Relaxed surfaces of CdInSnN3Ni9 (R3m)

Miller indices refer to the conventional cell with roughly a = 5.4 Å, c = 20.7 Å. A slab's termination, or an adsorbate's site, needn't be the most stable one. Unless it was free, the lattice is the bulk crystal's, which may come from another functional.

A (0001) slab (2 Cd, 2 In, 6 N, 18 Ni and 2 Sn atoms), relaxed in r2SCAN with the first 11 atoms held:
30
Lattice="5.4727 0 0 -2.7364 4.7395 0 0 0 26.5014" pbc="T T F"
N 2.736 1.58 10.745
Ni 1.394 0.805 11.729
Ni 4.079 0.805 11.729
Ni 2.736 3.13 11.729
Cd 0 3.16 11.682
N 0 0 12.592
Ni 0 1.524 13.91
Ni -1.417 3.978 13.91
Ni 1.417 3.978 13.91
Sn 2.736 1.58 14.059
N 0 0 15.044
Sn 0 3.16 7.221
Ni 1.301 0.751 7.422
Ni 4.171 0.751 7.422
Ni 2.736 3.237 7.422
N 2.736 1.58 8.143
In 0 0 9.527
Ni 2.736 0.063 9.504
Ni 1.423 2.338 9.504
Ni 4.05 2.338 9.504
In 0 3.16 15.979
Ni 1.333 0.77 16.12
Ni 4.139 0.77 16.12
Ni 2.736 3.2 16.12
N 0 0 17.693
Ni 0 1.727 18.211
Ni -1.241 3.876 18.211
Ni 1.241 3.876 18.211
Cd 2.736 1.58 18.323
N 0 3.16 19.276

A (0001) slab (2 Cd, 2 In, 6 N, 18 Ni and 2 Sn atoms), relaxed in r2SCAN with the first 15 atoms held:
30
Lattice="5.4727 0 0 -2.7364 4.7395 0 0 0 26.5014" pbc="T T F"
Sn 0 3.16 5.971
Ni 1.301 0.751 6.172
Ni 4.171 0.751 6.172
Ni 2.736 3.237 6.172
N 2.736 1.58 6.893
In 0 0 8.277
Ni 2.736 0.063 8.254
Ni 1.423 2.338 8.254
Ni 4.05 2.338 8.254
N 2.736 1.58 9.495
Cd 0 3.16 10.432
Ni 1.394 0.805 10.479
Ni 4.079 0.805 10.479
Ni 2.736 3.13 10.479
N 0 0 11.342
Ni 0 1.498 12.65
Ni -1.439 3.991 12.65
Ni 1.439 3.991 12.65
Sn 2.736 1.58 12.779
N 0 0 13.883
In 0 3.16 14.713
Ni 1.359 0.785 14.866
Ni 4.114 0.785 14.866
Ni 2.736 3.17 14.866
N 0 0 16.556
Ni 0 1.733 16.968
Ni -1.236 3.873 16.968
Ni 1.236 3.873 16.968
Cd 2.736 1.58 17.066
N 0 3.16 18.037

A (0001) slab (2 Cd, 2 In, 6 N, 18 Ni and 2 Sn atoms), relaxed in r2SCAN with the first 15 atoms held:
30
Lattice="5.4727 0 0 -2.7364 4.7395 0 0 0 26.5014" pbc="T T F"
N 0 3.16 5.975
Cd 2.736 1.58 6.928
Ni 0 1.727 7.04
Ni -1.241 3.876 7.04
Ni 1.241 3.876 7.04
N 0 0 7.558
Ni 1.333 0.77 9.132
Ni 4.139 0.77 9.132
Ni 2.736 3.2 9.132
In 0 3.16 9.272
N 0 0 10.207
Sn 2.736 1.58 11.193
Ni 0 1.524 11.342
Ni -1.417 3.978 11.342
Ni 1.417 3.978 11.342
N 0 0 12.672
Ni 1.429 0.825 13.481
Ni 4.044 0.825 13.481
Ni 2.736 3.089 13.481
Cd 0 3.16 13.58
N 2.736 1.58 14.581
In 0 0 15.702
Ni 2.736 0.055 15.761
Ni 1.416 2.342 15.761
Ni 4.057 2.342 15.761
N 2.736 1.58 17.154
Ni 1.291 0.745 17.833
Ni 4.182 0.745 17.833
Ni 2.736 3.249 17.833
Sn 0 3.16 18.038

A (0001) slab with H added as an adsorbate (6 Cd, 1 H, 6 In, 18 N, 54 Ni and 6 Sn atoms), relaxed in r2SCAN with the first 45 atoms held:
91
Lattice="0 9.479 0 -8.2091 4.7395 0 0 0 26.5014" pbc="T T F"
Sn -5.473 3.16 5.971
Sn 0 3.16 5.971
Sn -2.736 7.899 5.971
Ni -1.301 0.751 6.172
Ni -2.736 3.237 6.172
Ni -6.908 5.491 6.172
Ni -4.038 5.491 6.172
Ni -1.435 5.491 6.172
Ni -5.473 7.976 6.172
Ni 0 7.976 6.172
Ni -6.774 10.23 6.172
Ni -4.171 10.23 6.172
N -2.736 1.58 6.893
N -5.473 6.319 6.893
N 0 6.319 6.893
In 0 0 8.277
Ni -4.05 2.338 8.254
Ni -1.423 2.338 8.254
In -2.736 4.74 8.277
Ni -5.473 4.802 8.254
Ni 0 4.802 8.254
Ni -6.786 7.078 8.254
Ni -4.159 7.078 8.254
Ni -1.314 7.078 8.254
In -5.473 9.479 8.277
Ni -2.736 9.542 8.254
Ni -6.895 11.817 8.254
N -2.736 1.58 9.495
N -5.473 6.319 9.495
N 0 6.319 9.495
Cd -5.473 3.16 10.432
Cd 0 3.16 10.432
Cd -2.736 7.899 10.432
Ni -1.394 0.805 10.479
Ni -2.736 3.13 10.479
Ni -6.815 5.544 10.479
Ni -4.13 5.544 10.479
Ni -1.342 5.544 10.479
Ni -5.473 7.869 10.479
Ni 0 7.869 10.479
Ni -6.867 10.284 10.479
Ni -4.079 10.284 10.479
N 0 0 11.342
N -2.736 4.74 11.342
N -5.473 9.479 11.342
Ni -6.897 3.999 12.627
Ni -1.449 3.996 12.628
Ni -4.175 8.714 12.627
Ni -1.312 8.731 12.63
Ni -5.481 10.989 12.63
Ni 0.001 1.502 12.677
Sn -2.699 1.591 12.721
Ni -4.057 4.025 12.671
Ni -2.778 6.24 12.671
Ni -6.773 8.728 12.677
Sn -8.2 11.021 12.721
Sn -5.483 6.326 12.799
N -5.47 9.494 13.871
N -0.011 9.469 13.871
N -2.821 4.788 13.978
Ni -0.002 7.826 14.715
In -2.747 7.94 14.743
Ni -4.042 10.307 14.715
In -5.514 12.628 14.743
Ni -2.761 3.139 14.758
In -0.094 3.214 14.827
Ni -1.362 5.562 14.758
Ni -6.899 5.566 14.89
Ni -5.533 7.931 14.89
Ni -1.297 0.815 14.962
Ni -6.827 10.195 14.962
Ni -4.152 5.557 15.065
N -0.038 0.355 16.43
N -5.799 9.335 16.43
N -3.289 5.058 16.758
Ni -4.141 8.786 16.917
Ni -6.943 13.412 16.917
Cd -0.135 6.409 17.038
Ni -1.399 8.753 16.993
Ni -5.543 11.054 16.993
Cd -2.881 11.131 17.038
Ni -4.464 3.764 17.078
Ni -1.772 4.183 17.053
Cd -5.724 6.464 17.131
Ni -2.756 6.723 17.078
Ni -0.294 1.906 17.235
Ni -7.27 8.781 17.235
N -2.804 8.268 17.958
N -5.826 12.513 17.958
N -0.49 3.443 18.203
H -0.604 3.508 19.208

A (0001) slab with H added as an adsorbate (6 Cd, 1 H, 6 In, 18 N, 54 Ni and 6 Sn atoms), relaxed in r2SCAN with the first 45 atoms held:
91
Lattice="0 9.479 0 -8.2091 4.7395 0 0 0 26.5014" pbc="T T F"
N -5.473 3.16 5.975
N 0 3.16 5.975
N -2.736 7.899 5.975
Cd -2.736 1.58 6.928
Cd -5.473 6.319 6.928
Cd 0 6.319 6.928
Ni 0 1.727 7.04
Ni -6.714 3.876 7.04
Ni -4.232 3.876 7.04
Ni -1.241 3.876 7.04
Ni -2.736 6.466 7.04
Ni -6.968 8.616 7.04
Ni -3.977 8.616 7.04
Ni -1.495 8.616 7.04
Ni -5.473 11.206 7.04
N 0 0 7.558
N -2.736 4.74 7.558
N -5.473 9.479 7.558
Ni -1.333 0.77 9.132
Ni -2.736 3.2 9.132
Ni -6.876 5.509 9.132
Ni -4.07 5.509 9.132
Ni -1.403 5.509 9.132
Ni -5.473 7.939 9.132
Ni 0 7.939 9.132
Ni -6.806 10.249 9.132
Ni -4.139 10.249 9.132
In -5.473 3.16 9.272
In 0 3.16 9.272
In -2.736 7.899 9.272
N 0 0 10.207
N -2.736 4.74 10.207
N -5.473 9.479 10.207
Sn -2.736 1.58 11.193
Sn -5.473 6.319 11.193
Sn 0 6.319 11.193
Ni 0 1.524 11.342
Ni -6.89 3.978 11.342
Ni -4.056 3.978 11.342
Ni -1.417 3.978 11.342
Ni -2.736 6.263 11.342
Ni -6.792 8.717 11.342
Ni -4.153 8.717 11.342
Ni -1.319 8.717 11.342
Ni -5.473 11.003 11.342
N 0 0 12.671
N -2.736 4.74 12.671
N -5.473 9.479 12.679
Ni -1.426 0.824 13.486
Ni -2.736 3.093 13.486
Ni -6.783 5.562 13.486
Ni -4.163 5.562 13.486
Ni -1.31 5.563 13.486
Ni -5.473 7.823 13.481
Ni -0.001 7.832 13.486
Ni -6.907 10.307 13.481
Ni -4.038 10.307 13.481
Cd -8.194 7.908 13.58
Cd -2.752 7.908 13.58
Cd -5.473 12.621 13.58
N -2.732 1.582 14.588
N -5.473 6.314 14.588
N -0.005 6.322 14.588
In 0 0 15.703
Ni -1.378 2.364 15.681
In -2.736 4.74 15.703
Ni -5.473 4.751 15.681
Ni -1.358 7.104 15.681
In -5.473 9.479 15.693
Ni -6.766 7.093 15.806
Ni -4.179 7.093 15.806
Ni -8.185 9.552 15.806
Ni -2.76 9.552 15.806
Ni -6.892 11.792 15.806
Ni -4.054 11.792 15.806
N -5.473 6.388 17.186
N -8.149 11.024 17.186
N -2.796 11.024 17.186
Ni -1.27 0.819 17.809
Ni -2.662 3.23 17.809
Ni -6.865 5.43 17.809
Ni -4.08 5.43 17.809
Ni -1.466 5.558 17.809
Ni -0.074 7.97 17.809
Ni -5.473 8.018 17.92
Ni -6.738 10.21 17.92
Ni -4.207 10.21 17.92
Sn -0.028 3.144 18.007
Sn -5.473 3.192 18.007
Sn -2.709 7.883 18.007
H -5.473 9.479 18.788

A (0001) slab (6 Cd, 6 In, 18 N, 54 Ni and 6 Sn atoms), relaxed in r2SCAN with the first 45 atoms held:
90
Lattice="0 9.479 0 -8.2091 4.7395 0 0 0 26.5014" pbc="T T F"
Sn -5.473 3.16 5.971
Sn 0 3.16 5.971
Sn -2.736 7.899 5.971
Ni -1.301 0.751 6.172
Ni -2.736 3.237 6.172
Ni -6.908 5.491 6.172
Ni -4.038 5.491 6.172
Ni -1.435 5.491 6.172
Ni -5.473 7.976 6.172
Ni 0 7.976 6.172
Ni -6.774 10.23 6.172
Ni -4.171 10.23 6.172
N -2.736 1.58 6.893
N -5.473 6.319 6.893
N 0 6.319 6.893
In 0 0 8.277
Ni -4.05 2.338 8.254
Ni -1.423 2.338 8.254
In -2.736 4.74 8.277
Ni -5.473 4.802 8.254
Ni 0 4.802 8.254
Ni -6.786 7.078 8.254
Ni -4.159 7.078 8.254
Ni -1.314 7.078 8.254
In -5.473 9.479 8.277
Ni -2.736 9.542 8.254
Ni -6.895 11.817 8.254
N -2.736 1.58 9.495
N -5.473 6.319 9.495
N 0 6.319 9.495
Cd -5.473 3.16 10.432
Cd 0 3.16 10.432
Cd -2.736 7.899 10.432
Ni -1.394 0.805 10.479
Ni -2.736 3.13 10.479
Ni -6.815 5.544 10.479
Ni -4.13 5.544 10.479
Ni -1.342 5.544 10.479
Ni -5.473 7.869 10.479
Ni 0 7.869 10.479
Ni -6.867 10.284 10.479
Ni -4.079 10.284 10.479
N 0 0 11.342
N -2.736 4.74 11.342
N -5.473 9.479 11.342
Ni -6.898 3.999 12.629
Ni -1.452 3.998 12.61
Ni -4.176 8.714 12.629
Ni -1.318 8.734 12.638
Ni -5.486 10.993 12.638
Ni -0.003 1.493 12.667
Sn -2.708 1.586 12.719
Ni -4.059 4.03 12.676
Ni -2.784 6.24 12.676
Ni -6.768 8.735 12.667
Sn -8.2 11.031 12.719
Sn -5.474 6.32 12.807
N -5.477 9.497 13.877
N -0.017 9.474 13.877
N -2.82 4.788 13.99
Ni -2.765 3.135 14.75
Ni -1.361 5.567 14.75
Ni -0.005 7.837 14.72
Ni -4.053 10.304 14.72
In -0.085 3.209 14.751
In -2.754 7.931 14.752
In -5.51 12.638 14.752
Ni -6.889 5.558 14.871
Ni -5.522 7.927 14.871
Ni -1.312 0.811 14.965
Ni -6.831 10.21 14.965
Ni -4.126 5.542 15.095
N -0.066 0.364 16.466
N -5.821 9.354 16.466
Ni -4.168 8.795 16.923
Ni -6.964 13.431 16.923
Ni -1.783 4.189 16.968
N -3.352 5.095 16.951
Cd -0.155 6.445 17.04
Ni -1.419 8.751 16.991
Ni -5.552 11.072 16.991
Cd -2.922 11.131 17.04
Ni -0.369 2.003 17.123
Ni -4.491 3.766 17.116
Cd -5.754 6.482 17.101
Ni -2.77 6.745 17.116
Ni -7.392 8.797 17.123
N -2.825 8.301 17.964
N -5.865 12.515 17.964
N -0.563 3.485 18.07
